Relaxed point defects in Sr3CuZn2Si3 (Cmcm)

Each is one defect in a periodic cell, named by the atoms that it adds and removes. Nearby atoms may have rearranged, and its site needn't be the most stable one. Unless it was free, the lattice is the bulk crystal's, which may come from another functional.

One Sr vacancy (Cu6Si18Sr17Zn12), relaxed in LDA:
53
Lattice="-6.1944 3.5769 8.9274 6.1944 3.5769 8.9274 0 0 -26.7823" pbc="T T T"
Sr 0 0.001 -22.313
Si 0 2.438 -20.068
Sr 0 0.006 -17.87
Si -2.025 1.225 -15.638
Si 2.025 1.225 -15.638
Zn -4.175 2.414 -15.648
Cu 0 2.385 -15.649
Zn 4.175 2.414 -15.648
Sr 0 0 -13.391
Sr -2.029 3.563 -13.401
Sr 2.029 3.563 -13.401
Si 0 2.42 -11.16
Zn -4.116 4.769 -11.17
Cu 0 4.764 -11.195
Zn 4.116 4.769 -11.17
Si -2.007 5.923 -11.195
Si 2.007 5.923 -11.195
Sr -1.993 3.626 -8.93
Sr 1.993 3.626 -8.93
Si -2.024 1.223 -6.713
Si 2.024 1.223 -6.713
Zn -4.121 2.393 -6.727
Cu 0 2.378 -6.687
Zn 4.121 2.393 -6.727
Si 0 4.699 -6.633
Sr -2.047 3.577 -4.464
Sr 2.047 3.577 -4.464
Si 0 2.455 -2.294
Zn -4.121 4.761 -2.2
Cu 0 4.776 -2.24
Zn 4.121 4.761 -2.2
Si -2.024 5.931 -2.214
Si 2.024 5.931 -2.214
Sr -1.993 3.528 0.003
Sr 1.993 3.528 0.003
Zn -4.116 2.385 2.243
Zn 4.116 2.385 2.243
Si 0 4.733 2.233
Si -2.007 1.231 2.268
Si 2.007 1.231 2.268
Cu 0 2.39 2.268
Sr -2.029 3.591 4.474
Sr 2.029 3.591 4.474
Zn -4.175 4.74 6.721
Zn 4.175 4.74 6.721
Cu 0 4.769 6.721
Si -2.025 5.928 6.71
Si 2.025 5.928 6.71
Sr -2.08 3.577 8.927
Sr 2.08 3.577 8.927
Sr 0 7.148 8.942
Si 0 4.716 11.14
Sr 0 7.153 13.385

One Cu vacancy (Cu5Si18Sr18Zn12), relaxed in LDA:
53
Lattice="-6.1944 3.5769 8.9274 6.1944 3.5769 8.9274 0 0 -26.7823" pbc="T T T"
Sr 0 0.019 -22.361
Si 0 2.431 -20.128
Sr 0 0.013 -17.877
Si -2.004 1.231 -15.629
Si 2.004 1.231 -15.629
Cu 0 2.387 -15.627
Sr 0 0.016 -13.375
Sr -2.017 3.57 -13.377
Sr 2.017 3.57 -13.377
Zn -4.122 4.763 -11.178
Zn 4.122 4.763 -11.178
Si -2.015 5.936 -11.158
Si 2.015 5.936 -11.158
Si 0 2.429 -11.149
Cu 0 4.771 -11.147
Sr 0 0.001 -8.926
Sr -2.026 3.575 -8.926
Sr 2.026 3.575 -8.926
Si -2.008 1.226 -6.694
Si 2.008 1.226 -6.694
Zn -4.108 2.402 -6.697
Cu 0 2.384 -6.695
Zn 4.108 2.402 -6.697
Si 0 4.707 -6.694
Zn -2.07 5.945 -6.696
Zn 2.07 5.945 -6.696
Sr 0 0.005 -4.462
Sr -2.022 3.573 -4.461
Sr 2.022 3.573 -4.461
Si 0 2.432 -2.201
Zn -4.117 4.759 -2.216
Cu 0 4.767 -2.224
Zn 4.117 4.759 -2.216
Si -2.016 5.927 -2.232
Si 2.016 5.927 -2.232
Sr 0 0.025 0.043
Sr -2.002 3.563 0.05
Sr 2.002 3.563 0.05
Zn -4.14 2.397 2.231
Zn 4.14 2.397 2.231
Si 0 4.851 2.233
Sr -2.009 3.567 4.416
Sr 2.009 3.567 4.416
Zn -4.124 4.763 6.701
Cu 0 4.769 6.677
Zn 4.124 4.763 6.701
Si -2.022 5.931 6.691
Si 2.022 5.931 6.691
Sr -2.019 3.572 8.906
Sr 2.019 3.572 8.906
Si -4.073 4.735 11.161
Si 0 4.705 11.154
Si 4.073 4.735 11.161

One Zn vacancy (Cu6Si18Sr18Zn11), relaxed in LDA:
53
Lattice="-6.1944 3.5769 8.9274 6.1944 3.5769 8.9274 0 0 -26.7823" pbc="T T T"
Zn -2.07 1.204 -20.058
Si -0.004 2.443 -20.086
Sr -0.001 0.008 -17.853
Si -2.028 1.205 -15.624
Si 2.03 1.247 -15.627
Cu -0.005 2.367 -15.624
Zn 4.127 2.388 -15.625
Sr -2.03 3.621 -13.46
Sr -0.006 0.004 -13.39
Sr 2.056 3.569 -13.357
Si -0.008 2.431 -11.164
Zn -4.131 4.764 -11.183
Cu 0 4.768 -11.182
Si -2.021 5.935 -11.2
Si 2.019 5.939 -11.165
Sr -2.036 3.593 -8.963
Sr -0.009 7.137 -8.964
Sr 2.023 3.573 -8.926
Si 2.038 1.22 -6.697
Si -2.025 1.35 -6.692
Zn -4.142 2.412 -6.696
Cu 0.017 2.385 -6.697
Zn 4.125 2.389 -6.699
Si -0.026 4.714 -6.699
Zn 2.058 5.941 -6.696
Sr 2.028 3.571 -4.464
Sr -2.036 3.601 -4.433
Sr -0.017 7.136 -4.432
Zn -2.068 1.194 -2.256
Si 0.008 2.435 -2.229
Zn -4.14 4.76 -2.203
Cu 0.003 4.766 -2.208
Zn 4.123 4.768 -2.234
Si -2.022 5.936 -2.211
Si 2.017 5.927 -2.227
Sr -2.021 3.575 0.001
Sr 2.075 3.553 0.065
Si -1.995 1.198 2.228
Si 1.907 1.151 2.235
Zn -4.092 2.39 2.231
Cu -0.008 2.402 2.231
Si -0.009 4.739 2.231
Sr 2.067 3.559 4.399
Sr -2.022 3.581 4.464
Zn -4.127 4.764 6.693
Cu -0.001 4.771 6.697
Si -2.019 5.934 6.716
Si 2.01 5.936 6.694
Sr 2.052 3.574 8.89
Sr -2.03 3.633 8.999
Sr -0.046 7.123 8.999
Si 0.127 4.655 11.162
Sr -0.035 7.128 13.321

One Si vacancy (Cu6Si17Sr18Zn12), relaxed in LDA:
53
Lattice="-6.1944 3.5769 8.9274 6.1944 3.5769 8.9274 0 0 -26.7823" pbc="T T T"
Si 0 2.442 -20.129
Sr 0 0.042 -17.833
Si -2.014 1.252 -15.623
Si 2.014 1.252 -15.623
Cu 0 2.406 -15.627
Sr 0 0.035 -13.418
Sr -2.027 3.577 -13.382
Sr 2.027 3.577 -13.382
Si 0 2.428 -11.167
Zn -4.126 4.77 -11.162
Cu 0 4.772 -11.171
Zn 4.126 4.77 -11.162
Si -2.025 5.94 -11.172
Si 2.025 5.94 -11.172
Sr -2.008 3.592 -8.948
Sr 2.008 3.592 -8.948
Sr 0 7.134 -8.946
Si -1.992 1.2 -6.696
Si 1.992 1.2 -6.696
Cu 0 2.398 -6.692
Zn -4 2.465 -6.699
Zn 4 2.465 -6.699
Si 0 4.726 -6.691
Zn -2.057 5.96 -6.693
Zn 2.057 5.96 -6.693
Sr 0 0.003 -4.449
Sr -2.005 3.593 -4.433
Sr 2.005 3.593 -4.433
Sr 0 7.129 -4.436
Si 0 2.44 -2.18
Zn -4.123 4.765 -2.228
Cu 0 4.772 -2.152
Zn 4.123 4.765 -2.228
Si -2.015 5.933 -2.175
Si 2.015 5.933 -2.175
Sr -2.047 3.563 0.042
Sr 2.047 3.563 0.042
Si -2.085 1.209 2.234
Si 2.085 1.209 2.234
Cu 0 2.111 2.232
Sr -2.043 3.567 4.42
Sr 2.043 3.567 4.42
Cu 0 4.771 6.629
Zn -4.123 4.768 6.698
Zn 4.123 4.768 6.698
Si -2.014 5.932 6.652
Si 2.014 5.932 6.652
Sr -2.02 3.583 8.912
Sr 2.02 3.583 8.912
Sr 0 7.145 8.909
Si 0 4.722 11.156
Zn -2.033 5.958 11.16
Zn 2.033 5.958 11.16
